Relaxed point defects in Zr2Tc3Si4 (C2/c)

Each is one defect in a periodic cell, named by the atoms that it adds and removes. Nearby atoms may have rearranged, and its site needn't be the most stable one. Unless it was free, the lattice is the bulk crystal's, which may come from another functional.

One Zr vacancy (Si32Tc24Zr15, net moment 1.9 μB), relaxed in r2SCAN:
71
Lattice="-9.5798 -2.6624 -0.0633 0 -10.6495 0 -8.1542 0 10.6305" pbc="T T T"
Si -6.761 -11.938 0.59
Tc -2.834 -9.937 0.641
Si -6.826 -6.653 0.647
Tc -2.891 -4.581 0.64
Tc -1.081 -7.307 0.883
Tc -1.116 -1.961 0.865
Si -5.292 -9.969 1.03
Si -5.334 -4.656 1.021
Si -8.283 -4.561 1.048
Si -8.265 -9.9 1.057
Zr -9.342 -12.593 1.462
Zr -9.356 -7.287 1.48
Zr -4.279 -7.292 1.458
Zr -4.234 -1.998 1.511
Tc -6.78 -8.47 2.344
Tc -6.761 -3.131 2.318
Si -11.596 -11.298 2.601
Si -11.589 -6.006 2.596
Si -11.592 -3.228 2.592
Si -2.037 -5.901 2.65
Tc -6.812 -11.131 2.866
Tc -6.853 -5.803 2.907
Zr -9.365 -9.954 3.797
Zr -4.278 -9.94 3.776
Zr -9.351 -4.642 3.792
Zr -4.277 -4.615 3.771
Si -8.33 -7.319 4.207
Si -5.35 -7.231 4.197
Si -8.292 -1.982 4.194
Si -5.35 -1.907 4.194
Tc -12.517 -9.964 4.417
Tc -12.541 -4.648 4.357
Tc -10.753 -12.629 4.566
Si -6.815 -9.295 4.6
Tc -10.795 -7.299 4.595
Si -6.818 -3.99 4.584
Tc -6.884 -0.698 5.947
Tc -6.943 -6.039 5.973
Si -10.885 -3.97 6
Si -10.843 -9.358 6.065
Tc -5.141 -8.659 6.221
Tc -5.142 -3.35 6.198
Si -12.376 -11.508 6.303
Si -9.328 -11.343 6.281
Si -12.315 -6.071 6.395
Si -9.422 -6.003 6.381
Zr -13.41 -8.657 6.802
Zr -8.331 -8.634 6.792
Zr -13.429 -3.398 6.82
Zr -8.343 -3.358 6.783
Tc -10.839 -2.017 7.633
Tc -10.887 -7.616 7.682
Si -15.651 -12.729 7.917
Si -15.658 -9.969 7.927
Si -15.689 -7.414 7.91
Si -15.682 -4.664 7.899
Tc -10.959 -4.817 8.247
Zr -8.349 -0.747 9.048
Zr -13.43 -6.027 9.095
Zr -8.394 -6.029 9.076
Tc -13.338 -11.286 9.463
Si -12.361 -8.77 9.478
Si -9.551 -8.767 9.493
Si -9.492 -3.384 9.487
Si -12.436 -3.269 9.497
Tc -16.638 -11.327 9.659
Tc -16.668 -5.991 9.669
Si -10.927 -1.174 9.817
Tc -14.869 -8.683 9.89
Si -10.924 -6.663 9.9
Tc -14.926 -3.363 9.891

One Tc vacancy (Si32Tc23Zr16, net moment 1.7 μB), relaxed in r2SCAN:
71
Lattice="-9.5798 -2.6624 -0.0633 0 -10.6495 0 -8.1542 0 10.6305" pbc="T T T"
Si -6.819 -11.967 0.644
Tc -2.845 -9.965 0.641
Si -6.831 -6.66 0.658
Tc -2.882 -4.648 0.667
Tc -1.126 -1.983 0.823
Tc -1.09 -7.311 0.884
Si -5.306 -9.99 1.039
Si -5.345 -4.66 1.035
Si -8.279 -9.898 1.053
Si -8.301 -4.576 1.057
Zr -4.271 -1.978 1.438
Zr -9.363 -12.603 1.467
Zr -9.368 -7.288 1.49
Zr -4.291 -7.316 1.455
Tc -6.781 -8.484 2.341
Tc -6.805 -3.155 2.338
Si -2.044 -8.655 2.644
Si -2.044 -3.333 2.641
Si -2.034 -0.584 2.642
Si -2.045 -5.902 2.652
Tc -6.865 -11.148 2.905
Tc -6.876 -5.806 2.914
Zr -9.372 -9.952 3.778
Zr -4.285 -9.951 3.77
Zr -9.383 -4.662 3.786
Zr -4.304 -4.625 3.759
Si -8.329 -7.323 4.215
Si -5.382 -7.244 4.193
Si -8.362 -1.995 4.212
Si -5.373 -1.911 4.184
Tc -12.573 -9.968 4.356
Tc -12.558 -4.645 4.352
Tc -10.834 -12.602 4.619
Si -6.817 -9.314 4.604
Tc -10.793 -7.271 4.577
Si -6.851 -3.966 4.608
Si -10.898 -9.305 5.967
Tc -6.946 -6.022 5.975
Si -10.909 -3.906 5.991
Tc -6.971 -0.708 5.963
Tc -5.115 -8.689 6.217
Tc -5.167 -3.312 6.207
Si -9.471 -11.311 6.341
Si -12.241 -11.426 6.378
Si -12.343 -6.057 6.383
Si -9.417 -5.97 6.361
Zr -13.417 -8.695 6.792
Zr -8.371 -8.677 6.779
Zr -13.436 -3.407 6.834
Zr -8.379 -3.345 6.804
Tc -10.875 -7.482 7.639
Si -6.125 -10.082 7.962
Si -6.1 -7.319 7.952
Si -6.115 -4.747 7.961
Si -6.129 -1.981 7.973
Tc -10.91 -10.268 8.191
Tc -10.946 -4.707 8.217
Zr -13.452 -11.307 9.084
Zr -8.357 -6.065 9.057
Zr -13.463 -6.022 9.094
Zr -8.384 -0.652 9.092
Si -12.384 -8.669 9.495
Si -9.484 -8.725 9.478
Si -9.423 -3.53 9.576
Si -12.461 -3.367 9.578
Tc -16.658 -11.328 9.662
Tc -16.647 -6.004 9.672
Si -10.948 -1.361 9.807
Tc -14.863 -8.706 9.9
Si -10.908 -6.642 9.884
Tc -14.91 -3.365 9.913

One Si vacancy (Si31Tc24Zr16, net moment 1.5 μB), relaxed in r2SCAN:
71
Lattice="-9.5798 -2.6624 -0.0633 0 -10.6495 0 -8.1542 0 10.6305" pbc="T T T"
Tc -2.855 -9.959 0.646
Si -6.821 -6.636 0.665
Tc -2.866 -4.616 0.659
Tc -1.088 -7.305 0.897
Tc -1.088 -1.993 0.9
Si -5.365 -9.996 1.024
Si -5.33 -4.633 1.037
Si -8.266 -4.544 1.04
Si -8.255 -9.888 1.052
Zr -9.361 -12.595 1.441
Zr -9.355 -7.283 1.489
Zr -4.295 -7.322 1.471
Zr -4.259 -2.003 1.489
Tc -6.797 -3.043 2.327
Tc -6.796 -8.495 2.352
Si -11.61 -6.017 2.6
Si -11.613 -3.227 2.591
Tc -6.862 -11.299 2.668
Si -2.043 -8.661 2.653
Si -2.045 -5.905 2.662
Tc -6.863 -5.779 2.914
Zr -4.316 -9.94 3.739
Zr -9.38 -9.98 3.772
Zr -9.363 -4.636 3.762
Zr -4.314 -4.622 3.752
Si -8.329 -7.314 4.201
Si -5.398 -7.235 4.191
Si -8.368 -1.989 4.225
Si -5.363 -1.891 4.207
Tc -12.567 -4.648 4.348
Tc -12.576 -9.987 4.363
Tc -10.811 -12.61 4.605
Si -6.843 -9.321 4.583
Tc -10.795 -7.285 4.599
Si -6.841 -3.967 4.569
Tc -6.924 -0.694 5.902
Si -10.892 -9.335 5.968
Tc -6.932 -6.03 5.986
Si -10.901 -4.001 5.968
Tc -5.179 -8.673 6.22
Tc -5.168 -3.339 6.197
Si -12.366 -11.395 6.4
Si -9.392 -11.314 6.358
Si -12.352 -6.076 6.373
Si -9.395 -5.987 6.356
Zr -13.437 -8.697 6.8
Zr -8.356 -8.661 6.796
Zr -13.442 -3.367 6.794
Zr -8.355 -3.35 6.784
Tc -10.859 -7.501 7.659
Tc -10.864 -2.165 7.658
Si -15.702 -12.735 7.934
Si -15.694 -9.983 7.937
Si -15.691 -7.416 7.91
Si -6.112 -1.98 7.966
Tc -10.947 -10.147 8.249
Tc -10.951 -4.828 8.227
Zr -13.498 -11.36 9.141
Zr -13.45 -5.987 9.098
Zr -8.366 -6.035 9.084
Zr -8.364 -0.706 9.112
Si -12.419 -8.65 9.535
Si -9.41 -8.741 9.525
Si -9.46 -3.416 9.51
Si -12.438 -3.317 9.548
Tc -16.649 -6.008 9.667
Tc -16.599 -11.338 9.76
Tc -14.877 -8.684 9.916
Si -10.911 -6.663 9.918
Tc -14.882 -3.381 9.882
Si -10.919 -1.349 9.912
